Relaxed structures from a DFT study of Al(CH3)Cp adsorbed on Al-terminated RuAl(100)

They can include metastable forms and reference structures, such as a clean host or a free molecule. Learned potentials proposed many of the starting structures, and made any amorphous part.

A slab (Al49C6H8Ru36), relaxed in rev-vdW-DF2 with the first 48 atoms held:
99
Lattice="10.7907 0 0 -4.1503 9.9606 0 0 0 27.5" pbc="T T F"
Al 0 0 6
Al 4.15 0.83 6
Al 8.3 1.66 6
Al 1.66 2.49 6
Al 5.81 3.32 6
Al -0.83 4.15 6
Al 3.32 4.98 6
Al 7.471 5.81 6
Al 0.83 6.64 6
Al 4.98 7.471 6
Al -1.66 8.3 6
Al 2.49 9.131 6
Ru 2.075 0.415 7.496
Ru 6.225 1.245 7.496
Ru -0.415 2.075 7.496
Ru 3.735 2.905 7.496
Ru 7.886 3.735 7.496
Ru 1.245 4.565 7.496
Ru 5.395 5.395 7.496
Ru -1.245 6.225 7.496
Ru 2.905 7.056 7.496
Ru 7.055 7.886 7.496
Ru 0.415 8.716 7.496
Ru 4.565 9.546 7.496
Al 0 0 8.993
Al 4.15 0.83 8.993
Al 8.3 1.66 8.993
Al 1.66 2.49 8.993
Al 5.81 3.32 8.993
Al -0.83 4.15 8.993
Al 3.32 4.98 8.993
Al 7.471 5.81 8.993
Al 0.83 6.64 8.993
Al 4.98 7.471 8.993
Al -1.66 8.3 8.993
Al 2.49 9.131 8.993
Ru 2.075 0.415 10.489
Ru 6.225 1.245 10.489
Ru -0.415 2.075 10.489
Ru 3.735 2.905 10.489
Ru 7.886 3.735 10.489
Ru 1.245 4.565 10.489
Ru 5.395 5.395 10.489
Ru -1.245 6.225 10.489
Ru 2.905 7.056 10.489
Ru 7.055 7.886 10.489
Ru 0.415 8.716 10.489
Ru 4.565 9.546 10.489
Al 4.156 0.845 11.964
Al 8.287 1.658 11.976
Al 1.663 2.518 12.004
Al 5.795 3.311 11.966
Al -0.806 4.164 12.004
Al 3.289 4.97 11.987
Al 7.482 5.821 11.964
Al 0.833 6.607 11.987
Al 4.986 7.484 11.964
Al -1.663 8.282 11.966
Al 2.501 9.141 11.964
Al 6.643 9.947 11.976
Ru -0.416 2.075 13.444
Ru 2.078 0.398 13.497
Ru 6.235 1.249 13.546
Ru 3.707 2.903 13.533
Ru 7.868 3.732 13.498
Ru 5.408 5.408 13.482
Ru -1.236 6.198 13.533
Ru 2.906 7.057 13.507
Ru 7.055 7.897 13.546
Ru 0.422 8.732 13.482
Ru 4.58 9.567 13.519
Ru 1.228 4.539 13.869
Al 4.145 0.834 14.781
Al 5.797 3.324 14.772
Al 3.434 5.007 14.795
Al 7.475 5.808 14.781
Al 0.811 6.756 14.796
Al 4.978 7.497 14.782
Al -1.652 8.291 14.773
Al 2.516 9.138 14.782
Al -0.001 0.046 14.901
Al 8.342 1.677 14.896
Al 1.617 2.285 14.961
Al -1.002 4.033 14.962
Al 1.089 4.326 16.384
C 0.177 0.86 16.983
C 9.023 2.171 16.996
C 0.707 2.31 17.016
C -0.628 3.207 17.018
C 9.581 0.902 17.246
H 0.799 0.074 17.425
H 8.052 2.451 17.417
H 8.981 0.013 17.462
H 1.278 2.441 17.953
H -0.719 3.79 17.954
C 1.727 5.272 17.999
H 2.829 5.319 18.033
H 1.367 6.314 18.029
H 1.387 4.775 18.922

A slab (Al49C6H8Ru36), relaxed in rev-vdW-DF2 with the first 48 atoms held:
99
Lattice="10.7907 0 0 -4.1503 9.9606 0 0 0 27.5" pbc="T T F"
Al 0 0 6
Al 4.15 0.83 6
Al 8.3 1.66 6
Al 1.66 2.49 6
Al 5.81 3.32 6
Al -0.83 4.15 6
Al 3.32 4.98 6
Al 7.471 5.81 6
Al 0.83 6.64 6
Al 4.98 7.471 6
Al -1.66 8.3 6
Al 2.49 9.131 6
Ru 2.075 0.415 7.496
Ru 6.225 1.245 7.496
Ru -0.415 2.075 7.496
Ru 3.735 2.905 7.496
Ru 7.886 3.735 7.496
Ru 1.245 4.565 7.496
Ru 5.395 5.395 7.496
Ru -1.245 6.225 7.496
Ru 2.905 7.056 7.496
Ru 7.055 7.886 7.496
Ru 0.415 8.716 7.496
Ru 4.565 9.546 7.496
Al 0 0 8.993
Al 4.15 0.83 8.993
Al 8.3 1.66 8.993
Al 1.66 2.49 8.993
Al 5.81 3.32 8.993
Al -0.83 4.15 8.993
Al 3.32 4.98 8.993
Al 7.471 5.81 8.993
Al 0.83 6.64 8.993
Al 4.98 7.471 8.993
Al -1.66 8.3 8.993
Al 2.49 9.131 8.993
Ru 2.075 0.415 10.489
Ru 6.225 1.245 10.489
Ru -0.415 2.075 10.489
Ru 3.735 2.905 10.489
Ru 7.886 3.735 10.489
Ru 1.245 4.565 10.489
Ru 5.395 5.395 10.489
Ru -1.245 6.225 10.489
Ru 2.905 7.056 10.489
Ru 7.055 7.886 10.489
Ru 0.415 8.716 10.489
Ru 4.565 9.546 10.489
Al 5.814 3.307 11.949
Al 4.169 0.832 11.952
Al 8.31 1.636 11.994
Al 1.652 2.487 11.954
Al -0.833 4.148 11.952
Al 3.32 4.987 11.952
Al 7.471 5.82 11.954
Al 0.839 6.645 11.956
Al 4.971 7.497 11.998
Al -1.679 8.297 11.953
Al 2.515 9.131 11.996
Al 6.617 9.955 11.996
Ru 2.103 0.42 13.499
Ru 6.262 1.237 13.521
Ru -0.434 2.062 13.524
Ru 3.732 2.897 13.504
Ru 7.887 3.739 13.499
Ru 1.245 4.568 13.49
Ru 5.396 5.373 13.489
Ru -1.242 6.234 13.512
Ru 2.922 7.071 13.544
Ru 7.023 7.896 13.538
Ru 0.387 8.711 13.5
Ru 4.565 9.557 14.144
Al 4.179 0.848 14.772
Al 1.649 2.506 14.767
Al 5.8 3.314 14.758
Al -0.817 4.159 14.756
Al 3.307 4.963 14.76
Al 7.484 5.803 14.754
Al 0.838 6.63 14.776
Al -1.686 8.289 14.779
Al 0.183 0.056 14.861
Al 5.018 7.255 14.909
Al 2.304 9.104 14.86
Al 8.274 1.839 14.957
Al 4.633 9.237 16.549
H 5.196 6.381 16.934
H 8.058 3.302 17.252
C 4.976 7.37 17.381
C 8.262 2.28 17.569
H -0.3 2.258 17.738
H 6.209 1.421 17.778
C 7.285 1.313 17.903
C 9.538 1.752 17.884
H 4.076 7.19 17.995
H 5.832 7.549 18.054
C 7.943 0.16 18.387
C 9.373 0.442 18.374
H 5.996 9.788 18.831
H 3.315 9.275 18.878

A slab (Al49C6H8Ru36), relaxed in rev-vdW-DF2 with the first 48 atoms held:
99
Lattice="10.7907 0 0 -4.1503 9.9606 0 0 0 27.5" pbc="T T F"
Al 0 0 6
Al 4.15 0.83 6
Al 8.3 1.66 6
Al 1.66 2.49 6
Al 5.81 3.32 6
Al -0.83 4.15 6
Al 3.32 4.98 6
Al 7.471 5.81 6
Al 0.83 6.64 6
Al 4.98 7.471 6
Al -1.66 8.3 6
Al 2.49 9.131 6
Ru 2.075 0.415 7.496
Ru 6.225 1.245 7.496
Ru -0.415 2.075 7.496
Ru 3.735 2.905 7.496
Ru 7.886 3.735 7.496
Ru 1.245 4.565 7.496
Ru 5.395 5.395 7.496
Ru -1.245 6.225 7.496
Ru 2.905 7.056 7.496
Ru 7.055 7.886 7.496
Ru 0.415 8.716 7.496
Ru 4.565 9.546 7.496
Al 0 0 8.993
Al 4.15 0.83 8.993
Al 8.3 1.66 8.993
Al 1.66 2.49 8.993
Al 5.81 3.32 8.993
Al -0.83 4.15 8.993
Al 3.32 4.98 8.993
Al 7.471 5.81 8.993
Al 0.83 6.64 8.993
Al 4.98 7.471 8.993
Al -1.66 8.3 8.993
Al 2.49 9.131 8.993
Ru 2.075 0.415 10.489
Ru 6.225 1.245 10.489
Ru -0.415 2.075 10.489
Ru 3.735 2.905 10.489
Ru 7.886 3.735 10.489
Ru 1.245 4.565 10.489
Ru 5.395 5.395 10.489
Ru -1.245 6.225 10.489
Ru 2.905 7.056 10.489
Ru 7.055 7.886 10.489
Ru 0.415 8.716 10.489
Ru 4.565 9.546 10.489
Al 5.823 3.322 11.947
Al -0.006 0.024 11.996
Al 4.142 0.827 11.953
Al 8.326 1.661 11.994
Al 1.632 2.49 11.998
Al -0.82 4.128 11.996
Al 3.313 4.98 11.953
Al 7.476 5.793 11.95
Al 0.83 6.631 11.957
Al 4.978 7.482 11.955
Al -1.664 8.319 11.953
Al 2.492 9.135 11.954
Ru 2.052 0.442 13.535
Ru 6.222 1.243 13.499
Ru 3.755 2.914 13.488
Ru 7.907 3.707 13.516
Ru 1.236 4.545 13.546
Ru 5.4 5.404 13.503
Ru -1.252 6.253 13.502
Ru 2.902 7.057 13.493
Ru 7.06 7.859 13.496
Ru 0.409 8.71 13.511
Ru 4.569 9.571 13.53
Ru -0.427 2.073 14.145
Al 4.161 0.821 14.753
Al 5.812 3.336 14.75
Al 3.33 5 14.761
Al 7.464 5.778 14.768
Al 0.842 6.639 14.777
Al 4.962 7.477 14.77
Al -1.66 8.33 14.778
Al 2.486 9.119 14.763
Al 1.872 2.536 14.907
Al -0.88 4.332 14.861
Al 6.661 9.771 14.861
Al 8.121 1.626 14.958
Al -0.109 2.14 16.551
H 2.732 2.731 16.949
H 6.634 1.474 17.249
C 1.757 2.447 17.391
C 7.654 1.686 17.565
H 7.672 3.919 17.702
H 4.366 9.6 17.808
C 8.621 0.718 17.914
H 1.968 1.51 17.936
C 8.179 2.969 17.863
H 1.565 3.247 18.127
C 9.774 1.386 18.392
C 9.486 2.814 18.359
H -0.689 3.6 18.793
H -0.178 0.92 18.907

A slab (Al49C6H8Ru36), relaxed in rev-vdW-DF2 with the first 48 atoms held:
99
Lattice="10.7907 0 0 -4.1503 9.9606 0 0 0 27.5" pbc="T T F"
Al 0 0 6
Al 4.15 0.83 6
Al 8.3 1.66 6
Al 1.66 2.49 6
Al 5.81 3.32 6
Al -0.83 4.15 6
Al 3.32 4.98 6
Al 7.471 5.81 6
Al 0.83 6.64 6
Al 4.98 7.471 6
Al -1.66 8.3 6
Al 2.49 9.131 6
Ru 2.075 0.415 7.496
Ru 6.225 1.245 7.496
Ru -0.415 2.075 7.496
Ru 3.735 2.905 7.496
Ru 7.886 3.735 7.496
Ru 1.245 4.565 7.496
Ru 5.395 5.395 7.496
Ru -1.245 6.225 7.496
Ru 2.905 7.056 7.496
Ru 7.055 7.886 7.496
Ru 0.415 8.716 7.496
Ru 4.565 9.546 7.496
Al 0 0 8.993
Al 4.15 0.83 8.993
Al 8.3 1.66 8.993
Al 1.66 2.49 8.993
Al 5.81 3.32 8.993
Al -0.83 4.15 8.993
Al 3.32 4.98 8.993
Al 7.471 5.81 8.993
Al 0.83 6.64 8.993
Al 4.98 7.471 8.993
Al -1.66 8.3 8.993
Al 2.49 9.131 8.993
Ru 2.075 0.415 10.489
Ru 6.225 1.245 10.489
Ru -0.415 2.075 10.489
Ru 3.735 2.905 10.489
Ru 7.886 3.735 10.489
Ru 1.245 4.565 10.489
Ru 5.395 5.395 10.489
Ru -1.245 6.225 10.489
Ru 2.905 7.056 10.489
Ru 7.055 7.886 10.489
Ru 0.415 8.716 10.489
Ru 4.565 9.546 10.489
Al 4.16 0.821 11.955
Al 8.296 1.643 11.972
Al 1.654 2.507 11.961
Al 5.813 3.321 11.966
Al -0.827 4.153 11.961
Al 3.316 5.013 11.996
Al 7.468 5.806 11.961
Al 0.87 6.645 12.011
Al 4.945 7.467 12.012
Al -1.655 8.302 11.953
Al 2.504 9.103 12.013
Al 6.62 9.959 11.962
Ru 2.066 0.428 13.494
Ru 6.223 1.241 13.539
Ru -0.421 2.083 13.5
Ru 3.735 2.889 13.49
Ru 7.888 3.724 13.513
Ru 1.236 4.591 13.532
Ru 5.402 5.402 13.529
Ru -1.234 6.228 13.496
Ru 7.067 7.891 13.49
Ru 0.42 8.703 13.496
Ru 4.548 9.528 13.562
Ru 2.917 7.058 13.802
Al -0.002 0.014 14.759
Al 4.132 0.805 14.756
Al 8.309 1.646 14.798
Al 1.647 2.51 14.774
Al 5.808 3.33 14.782
Al -0.832 4.157 14.786
Al 3.327 4.871 14.818
Al 7.501 5.81 14.758
Al -1.659 8.31 14.756
Al 5.139 7.494 14.938
Al 0.71 6.659 15.027
Al 2.415 9.213 14.971
Al 3.086 7.12 16.413
C 0.932 7.079 17.029
H 6.016 7.979 17.01
H 1.007 9.345 17.02
C 5.069 7.428 17.144
C 1.619 8.466 17.26
H -0.076 7.067 17.509
H 5.331 6.442 17.559
C 1.942 6.226 17.839
H 4.566 8.004 17.948
H 1.742 5.161 17.978
C 2.149 8.39 18.65
C 2.328 7.081 18.985
H 2.452 9.253 19.244
H 2.805 6.717 19.897
